Relaxed structures: amorphous Zn50W20Ge16Ga14 oxide

A learned potential made each cell by melting and quenching, and DFT then relaxed it at 0 K.

A cell of the glass, with its volume free (Ga6Ge6O64W8Zn19), relaxed in r2SCAN+rVV10:
103
Lattice="11.1322 0 0 0 11.1322 0 0 0 11.1322" pbc="T T T"
O 1.56 10.914 0.031
Zn 5.764 8.961 0.218
O 8.187 1.865 0.293
Ga 4.329 1.125 0.408
O 2.506 7.987 0.357
O 4.212 10.355 0.509
Ge 11.13 10.282 0.567
O 2.789 5.17 0.771
Zn 4.015 6.714 0.867
W 1.944 3.562 1.012
Ga 7.413 0.376 1.096
O 3.075 2.189 1.334
O 9.91 0.147 1.351
O 5.754 1.219 1.507
Zn 10.341 5.131 1.499
O 0.297 3.402 1.694
O 5.201 8.035 1.917
O 0.652 9.322 1.893
O 6.549 5.659 2.096
O 9.578 8.003 2.328
O 0.59 6.352 2.521
O 7.275 10.696 2.758
O 9.12 4.872 2.87
W 0.079 7.94 3.031
Zn 5.47 0.026 3.06
Ge 10.123 0.68 3.055
O 4.087 5.877 3.146
W 5.861 6.831 3.147
O 8.94 1.953 3.228
O 2.104 3.927 3.299
Zn 8.325 9.236 3.274
O 0.645 1.104 3.351
O 2.047 8.368 3.742
O 7.318 7.72 3.834
Ge 9.184 3.557 3.946
O 9.78 10.379 4.009
O 4.012 10.659 4.056
Ga 1.044 2.675 4.152
Ge 3.421 4.656 4.182
O 4.672 8.117 4.544
O 4.428 3.232 4.581
O 10.808 8.035 4.828
W 3.199 9.209 4.804
O 10.667 3.416 4.951
O 5.946 5.907 4.991
O 7.963 3.629 5.236
Zn 6.102 4.022 5.217
O 1.723 10.404 5.484
Zn 10.865 10.135 5.552
Zn 7.471 6.91 5.743
O 1.951 2.315 5.764
O 3.172 5.297 5.827
O 9.315 6.236 5.909
O 7.366 0.392 6.101
Zn 4.474 6.788 6.067
Ga 3.923 2.565 6.339
O 7.539 8.692 6.424
O 1.035 6.398 6.536
O 3.176 8.546 6.518
Ge 1.788 0.668 6.586
O 11.012 0.729 6.593
O 3.663 0.753 6.762
Zn 7.461 2.16 6.797
W 10.642 7.211 6.775
Zn 10.758 2.663 6.869
O 5.701 2.984 6.898
Zn 8.594 4.69 6.945
O 10.777 8.99 7.223
W 7.307 10.204 7.305
Ga 2.13 4.976 7.522
O 7.199 5.831 7.549
O 9.01 2.988 7.663
O 3.275 3.489 7.898
O 5.042 7.101 7.888
O 0.506 4.066 8.011
O 5.792 10.18 8.222
O 1.62 0.557 8.379
O 10.22 6.52 8.399
Zn 3.251 7.867 8.373
O 8.683 10.327 8.436
Zn 10.843 10.822 8.54
Zn 4.072 11.087 8.494
Zn 5.325 3.08 8.871
O 2.378 6.241 8.862
O 7.097 1.89 8.961
Zn 2.337 2.204 9.072
W 6.277 6.422 9.104
O 3.151 9.54 9.238
Ga 10.674 4.936 9.356
O 10.075 1.306 9.483
O 5.961 4.749 9.689
O 7.683 7.426 9.666
O 4.218 1.583 9.751
W 8.671 2.344 9.761
O 9.15 4.085 10.019
Zn 8.625 9.064 10.097
O 10.498 9.549 10.252
O 1.534 3.188 10.462
O 5.186 7.275 10.487
Zn 1.645 6.502 10.622
Ge 2.768 9.623 10.938
O 0.013 5.642 10.966
O 7.301 10.027 11.12

A cell of the glass, with its volume free (Ga4Ge6O61W8Zn19), relaxed in r2SCAN+rVV10:
98
Lattice="10.7952 0 0 0 10.7952 0 0 0 10.7952" pbc="T T T"
O 4.731 9.301 0.042
O 3.155 6.351 0.412
O 9.823 6.663 0.518
W 0.957 0.11 0.94
Ga 7.902 7.263 0.891
O 10.218 9.985 0.929
O 5.427 1.407 0.97
O 5.38 4.466 1.299
O 10.546 3.628 1.613
Zn 7.066 0.863 1.705
O 2.133 9.598 1.67
O 6.188 7.468 1.774
Zn 4.578 2.702 2.003
Zn 3.928 5.545 2.049
O 1.025 1.179 2.322
O 8.526 1.876 2.387
Zn 10.447 6.523 2.394
O 7.431 9.957 2.532
O 8.004 4.535 2.62
O 8.669 7.434 2.62
Zn 9.285 9.305 2.553
O 3.159 3.832 2.682
W 9.334 3.38 2.899
Ge 6.132 8.813 2.889
O 3.559 7.484 3.188
Ge 2.284 8.718 3.175
O 4.833 9.974 3.217
O 0.777 7.825 3.292
Zn 7.182 6.087 3.472
O 10.327 5.099 3.739
O 5.256 5.614 3.66
O 4.492 1.872 3.881
O 10.166 10.235 3.938
Zn 0.888 0.707 4.292
Ga 3.128 3.255 4.418
Ge 5.178 0.387 4.485
O 6.233 7.971 4.485
O 2.186 9.897 4.518
O 9.769 2.683 4.604
W 4.139 6.459 4.818
O 2.783 5.345 4.936
Zn 0.074 8.712 5.013
Zn 8.715 0.003 5.112
O 6.833 0.434 5.196
O 1.727 2.273 5.162
O 6.739 3.561 5.167
Ge 9.856 5.644 5.337
O 8.182 6.217 5.268
O 0.097 6.899 5.915
O 3.607 7.927 5.852
Ga 7.475 7.879 5.868
O 8.913 8.994 6.029
O 4.458 10.718 6.037
O 10.455 0.703 6.113
O 4.065 3.327 6.208
O 5.179 5.734 6.226
Ga 2.842 9.702 6.401
W 10.382 2.487 6.522
O 10.164 4.387 6.505
W 5.897 3.884 6.617
Zn 2.809 2 6.871
O 1.188 8.876 6.872
Zn 6.087 0.481 7.119
Zn 1.627 6.962 7.089
O 6.537 7.841 7.448
Zn 10.147 8.631 7.525
O 8.987 2.242 7.605
O 6.139 2.385 7.614
Zn 4.74 7.271 7.58
O 2.539 0.312 7.69
O 0.941 2.511 7.745
O 7.135 4.832 7.692
O 3.135 6.163 7.939
O 7.452 10.342 8.197
O 3.742 8.822 8.297
Zn 7.511 6.604 8.483
O 9.404 7.084 8.51
Zn 0.887 0.601 8.611
Zn 8.369 3.681 8.718
O 10.158 10.136 8.881
O 5.021 0.561 8.98
O 1.168 6.41 9.304
O 4.72 4.938 9.43
O 9.954 4.418 9.548
W 3.888 10.077 9.568
W 8.475 10.212 9.614
W 2.895 5.482 9.689
Ge 10.274 6.134 9.71
Zn 6.08 1.785 10.003
O 7.079 3.383 10.114
O 2.132 3.933 10.062
O 2.27 10.611 10.264
O 0.444 1.386 10.448
O 7.166 6.13 10.361
O 7.966 8.752 10.5
O 8.014 0.841 10.561
Zn 0.329 3.284 10.599
Ge 6.101 4.742 10.58

A cell of the glass, with its volume free (Ga6Ge6O61W7Zn19), relaxed in r2SCAN+rVV10:
99
Lattice="10.763 0 0 0 10.763 0 0 0 10.763" pbc="T T T"
Ge 4.148 3.342 0.114
O 0.994 2.13 0.173
Zn 6.082 9.315 0.229
O 10.655 6.926 0.255
O 2.624 5.722 0.419
O 5.261 4.639 0.603
O 7.719 5.462 0.706
Zn 3.137 7.503 0.722
Zn 9.367 10.198 0.672
O 8.264 0.886 1.144
O 8.67 8.454 1.415
O 3.143 2.932 1.498
O 6.119 7.434 1.573
O 10.026 3.416 1.695
W 0.912 2.778 1.834
O 0.23 9.435 1.787
O 6.232 2.049 1.884
W 10.425 7.623 1.866
W 5.892 5.728 1.967
Zn 1.946 10.152 2.135
O 6.201 10.004 2.171
Zn 8.747 4.636 2.338
O 3.215 8.477 2.398
O 3.469 0.291 2.702
Zn 4.39 1.916 2.717
O 0.761 1.235 2.767
O 4.377 5.835 2.901
O 9.261 6.547 2.86
O 1.027 7.074 2.893
Zn 7.514 8.703 2.934
W 7.396 1.09 3.017
O 1.418 4.105 3.04
Ga 4.583 9.64 3.024
O 7.014 5.099 3.234
O 8.613 10.491 3.346
Zn 3.215 4.486 3.714
O 8.368 2.393 3.834
Zn 10.225 0.591 4.041
Zn 2.852 7.537 4.066
O 4.231 2.986 4.255
Zn 0.551 5.57 4.269
O 6.22 0.749 4.356
O 9.494 4.67 4.407
O 7.315 7.802 4.569
Ga 8.48 6.388 4.722
O 4.423 9.018 4.778
O 2.385 5.847 4.896
O 10.62 2.185 5.25
O 10.291 9.959 5.318
O 10.159 7.024 5.39
Ge 9.201 3.322 5.515
O 1.742 8.477 5.512
Zn 6.047 8.66 5.782
O 2.458 0.961 5.871
Ga 3.87 2.46 5.939
O 7.563 5.344 6.097
Zn 3.123 9.881 6.077
Zn 6.723 1.149 6.233
O 4.714 4.626 6.314
W 0.08 8.577 6.261
Ge 1.183 2.06 6.44
O 2.309 3.426 6.509
O 8.133 2.424 6.574
Zn 2.789 5.41 6.659
O 5.079 1.713 7.043
O 10.048 4.152 6.998
O 6.774 10.05 6.98
W 6.056 5.5 7.078
O 5.652 7.198 7.058
O 8.95 8.578 7.247
O 3.879 9.395 7.732
O 0.698 9.464 7.746
O 0.23 7.016 7.89
O 0.482 1.774 8.003
Ge 10.261 5.432 8.19
Zn 9.312 2.229 8.283
O 2.963 6.169 8.327
W 7.958 9.599 8.36
O 8.833 0.37 8.476
Zn 4.939 0.879 8.747
O 6.193 4.882 8.761
O 8.759 5.796 9.009
Ga 0.323 8.375 9.249
Zn 1.886 1.812 9.31
O 0.606 4.655 9.309
Ge 3.266 9.453 9.339
O 3.061 3.564 9.497
O 7.13 8.348 9.502
O 3.194 0.455 9.611
Ge 2.267 5.215 9.576
O 6.542 0.052 9.697
O 8.14 2.82 9.761
O 9.516 9.099 9.818
Ga 7.647 4.552 9.874
O 1.873 8.666 10.145
O 5.32 2.281 10.162
Zn 8.367 7.229 10.526
O 4.347 8.722 10.519
Ga 7.014 1.6 10.69

A cell of the glass, with its volume free (Ga6Ge6O61W7Zn19), relaxed in r2SCAN+rVV10:
99
Lattice="10.8537 0 0 0 10.8537 0 0 0 10.8537" pbc="T T T"
Zn 10.516 7.316 0.34
O 3.951 8.495 0.303
O 7.138 2.163 0.53
O 1.768 3.563 0.78
O 0.671 0.215 1.112
O 9.429 3.151 1.078
Zn 3.583 4.367 1.07
Zn 8.495 4.952 1.132
O 6.391 9.466 1.299
O 3.504 0.253 1.411
O 2.991 6.264 1.68
O 9.409 6.438 1.698
O 1.002 8.02 1.892
Zn 0.268 3.273 2.102
Zn 4.609 9.66 2.135
O 8.453 0.437 2.17
W 7.787 2.186 2.215
Ga 2.004 0.594 2.368
O 7.273 4.175 2.432
Ge 7.617 9.791 2.518
O 4.473 3.824 2.677
O 0.723 5.045 2.866
O 5.641 6.481 2.931
W 1.648 6.553 2.866
O 9.044 8.835 2.852
Zn 0.067 9.275 3.114
Ge 5.833 4.814 3.241
O 6.413 1.811 3.251
O 1.521 2.175 3.254
Ga 9.326 7.033 3.411
O 9.21 2.564 3.494
O 3.805 9.005 3.67
Zn 3.367 2.724 3.826
O 1.357 10.44 3.829
O 6.646 9.855 3.975
O 0.145 7.43 4.165
Zn 4.534 7.334 4.268
O 2.652 6.568 4.351
O 3.883 0.932 4.522
O 8.138 6.8 4.749
Zn 5.882 0.636 4.804
O 6.239 4.475 4.99
Ga 2.893 9.938 4.956
Zn 0.975 1.326 5.061
Ge 8.933 2.523 5.235
Zn 7.041 8.404 5.261
O 3.208 3.898 5.351
O 9.132 4.161 5.74
Ga 7.755 5.341 5.757
Zn 1.162 7.358 5.844
O 10.08 1.377 5.872
O 7.378 1.839 5.863
O 5.583 7.404 5.887
O 8.649 9.472 5.886
O 2.709 8.503 6.249
Zn 4.956 4.249 6.349
O 2.026 0.125 6.375
Zn 3.559 1.254 6.477
O 0.997 5.548 6.479
O 1.371 2.735 6.64
O 5.169 10.736 6.553
W 2.224 4.378 6.914
Zn 4.259 7.457 7.229
O 0.016 8.408 7.175
O 3.754 5.453 7.269
O 4.171 2.712 7.516
W 9.325 9.278 7.502
O 7.393 5.585 7.561
Ga 7.696 1.632 7.679
Zn 10.819 1.88 7.729
Zn 1.826 9.48 7.717
Ge 5.803 10.192 8.073
O 7.528 10.667 8.135
O 8.334 8.018 8.272
O 10.248 10.705 8.288
O 9.105 2.556 8.399
O 3.016 7.62 8.745
O 5.529 8.613 8.672
O 6.523 2.511 8.82
O 1.874 4.202 8.778
Ge 4.864 2.14 9.046
O 4.753 0.336 9.232
W 8.075 6.092 9.194
O 0.923 1.694 9.518
O 9.79 6.31 9.504
O 1.674 10.038 9.549
Ge 1.973 2.982 10.02
O 7.947 4.487 10.118
Ga 8.602 2.64 10.208
O 3.751 2.639 10.296
O 4.081 5.524 10.342
W 10.824 10.723 10.319
W 3.052 6.982 10.407
O 7.096 6.953 10.405
O 9.362 0.884 10.461
Zn 3.308 10.381 10.498
O 1.346 6.58 10.556
Zn 5.926 8.422 10.589
O 10.096 9.117 10.559

A cell of the glass, with its volume free (Ga4Ge6O61W8Zn19), relaxed in r2SCAN+rVV10:
98
Lattice="11.1444 0 0 0 11.1444 0 0 0 11.1444" pbc="T T T"
O 4.83 5.104 0.005
O 2.341 5.739 0.123
O 0.493 7.927 0.092
O 9.839 2.933 0.335
W 0.012 4.064 0.488
O 7.414 1.524 0.7
O 3.497 2.875 0.935
Zn 6.306 8.112 1.021
Zn 3.793 9.997 0.965
O 4.844 0.444 1.134
O 4.431 8.293 1.208
Zn 3.203 6.929 1.445
O 7.062 9.851 1.508
O 10.599 9.955 1.494
W 6.523 0.4 1.719
O 2.237 10.863 1.687
O 1.001 3.047 1.826
Zn 2.293 1.592 1.872
O 11.072 5.287 1.998
Zn 0.033 7.206 1.974
O 1.741 7.932 2.535
O 6.961 7.337 2.721
Zn 1.604 4.625 2.831
O 3.21 5.601 2.942
O 9.765 8.049 3.04
Ga 1.911 9.729 3.086
O 8.948 11.085 3.143
O 6.475 1.062 3.393
O 2.753 2.054 3.811
W 9.853 9.681 3.79
Zn 4.579 4.842 3.967
O 6.414 5.08 4.041
Zn 2.895 7.346 4.115
O 0.419 10.175 4.106
O 9.17 3.075 4.24
O 3.331 9.342 4.164
Zn 8.223 1.36 4.271
W 6.52 7.132 4.411
O 1.265 4.12 4.658
O 4.762 6.905 4.758
Zn 7.886 4.357 4.888
Ga 10.714 3.469 5.048
O 6.51 8.907 5.078
W 2.515 2.722 5.418
O 9.093 9.472 5.387
Zn 4.571 9.535 5.497
O 3.931 3.886 5.617
O 7.765 6.53 5.622
O 1.627 7.168 5.576
O 7.854 0.735 6.03
O 0.562 2.167 6.063
O 10.426 4.944 6.207
Ga 7.41 10.116 6.312
O 3.095 1.325 6.393
Zn 1.123 5.594 6.63
O 7.95 3.89 6.812
Ge 1.971 8.189 6.976
O 3.708 8.443 7.009
O 1.3 9.819 6.989
O 5.507 10.449 6.957
Zn 7.258 2.112 7.198
O 1.927 3.888 7.293
Zn 7.046 6.477 7.44
Ga 4.453 0.746 7.567
O 5.425 2.239 7.604
Zn 4.63 3.969 7.579
Ge 9.357 4.609 7.588
O 10.437 0.383 7.731
Ge 0.722 2.696 7.844
O 6.116 8.07 8.032
O 1.316 7.009 8.127
O 8.128 9.912 8.078
O 8.809 6.083 8.33
Ge 0.855 10.897 8.288
O 5.726 5.354 8.391
O 10.36 3.394 8.454
Ge 8.992 0.178 8.693
O 1.522 1.36 8.657
W 4.661 9.085 8.722
O 3.635 10.683 8.704
O 8.067 1.618 8.906
O 3.738 3.497 9.27
Zn 7.456 8.726 9.517
O 3.536 8.069 9.645
O 0.802 9.946 9.76
Zn 1.721 7.114 9.979
O 5.776 9.681 10.034
Ge 6.194 5.421 10.101
Zn 8.881 6.264 10.327
O 9.551 10.888 10.299
O 1.373 3.563 10.414
O 7.635 4.49 10.395
Zn 8.152 2.664 10.526
O 10.565 5.452 10.621
O 6.898 6.993 10.599
O 9.126 8.309 10.551
W 3.226 4.085 10.833
W 10.548 9.417 10.983

A cell of the glass, with its volume free (Ga6Ge6O60W7Zn18), relaxed in r2SCAN+rVV10:
97
Lattice="10.9479 0 0 0 10.9479 0 0 0 10.9479" pbc="T T T"
Ge 1.345 2.82 0.024
O 6.062 7.985 0.248
O 4.65 0.989 0.431
O 8.734 6.944 0.527
W 9.117 8.862 0.757
O 8.645 2.71 0.907
O 9.22 10.767 0.944
O 2.027 4.134 0.951
O 7.109 4.884 1.015
Zn 4.206 7.579 0.963
O 10.84 8.567 0.964
O 3.429 9.419 0.977
O 0.515 1.638 1.119
Ge 1.177 5.718 1.052
Ge 9.67 1.448 1.331
O 2.345 6.958 1.408
Zn 1.695 8.891 1.433
Zn 8.923 5.499 1.879
Ga 4.059 10.875 1.878
O 10.859 5.601 2.302
O 8.214 8.737 2.366
O 5.132 6.802 2.586
Zn 6.243 5.084 2.701
Zn 6.293 8.344 2.689
Zn 1.206 1.182 2.877
O 3.167 1.215 2.861
O 5.402 10.127 2.895
O 1.297 10.114 2.965
O 9.942 1.48 3.115
O 7.929 5.732 3.49
O 7.487 2.79 4.047
O 2.733 4.96 3.974
Zn 0.171 6.454 3.998
O 5.288 4.435 4.248
Zn 4.177 6.254 4.152
O 7.812 0.006 4.318
Ge 8.658 1.515 4.3
O 1.575 7.777 4.348
Zn 8.759 9.14 4.269
O 1.427 2.373 4.531
Ga 5.984 10.723 4.518
O 6.856 8.568 4.684
W 1.269 9.507 4.745
Ga 3.23 1.413 4.754
O 5.133 1.506 4.764
O 10.485 10.042 4.814
Ge 5.999 3.06 5.019
O 9.675 7.389 5.016
Ga 8.289 6.119 5.183
O 2.656 10.63 5.179
O 0.311 4.852 5.258
W 2.032 4.215 5.406
O 4.371 7.457 5.639
O 9.392 1.747 5.869
Zn 0.325 1.785 6.009
O 5.503 10.069 6.163
O 3.071 2.721 6.265
W 5.816 8.248 6.31
O 8.683 4.792 6.45
O 7.201 6.914 6.467
O 6.379 3.225 6.7
O 2.548 5.241 6.725
O 1.049 9.169 6.707
Zn 10.141 8.044 6.763
Zn 8.224 2.869 6.896
Zn 10.494 5.003 7.114
O 1.38 0.764 7.335
O 0.316 3.198 7.53
O 5.121 5.498 7.54
O 9.668 9.791 7.514
Zn 7.042 5.221 7.607
Ga 2.653 2.168 8.106
O 10.505 6.678 8.058
O 5.766 8.316 8.111
W 0.308 10.35 8.125
O 4.191 1.119 8.372
O 8.644 2.935 8.755
W 3.895 5.492 8.793
O 2.903 6.978 8.806
Ge 10.314 2.538 8.899
O 3.062 3.897 8.912
O 10.443 0.8 9.133
Zn 1.1 7.336 9.148
O 7.707 5.543 9.404
O 0.922 9.286 9.4
O 6.595 0.054 9.511
Zn 6.632 9.062 9.64
W 5.334 1.264 9.751
O 6.019 2.892 9.756
Zn 9.51 6.247 9.752
O 2.061 1.739 9.852
O 8.57 8.98 9.993
O 10.837 3.51 10.246
O 4.847 5.706 10.316
Zn 7.7 3.611 10.449
O 0.403 6.119 10.485
Ga 6.703 6.29 10.825
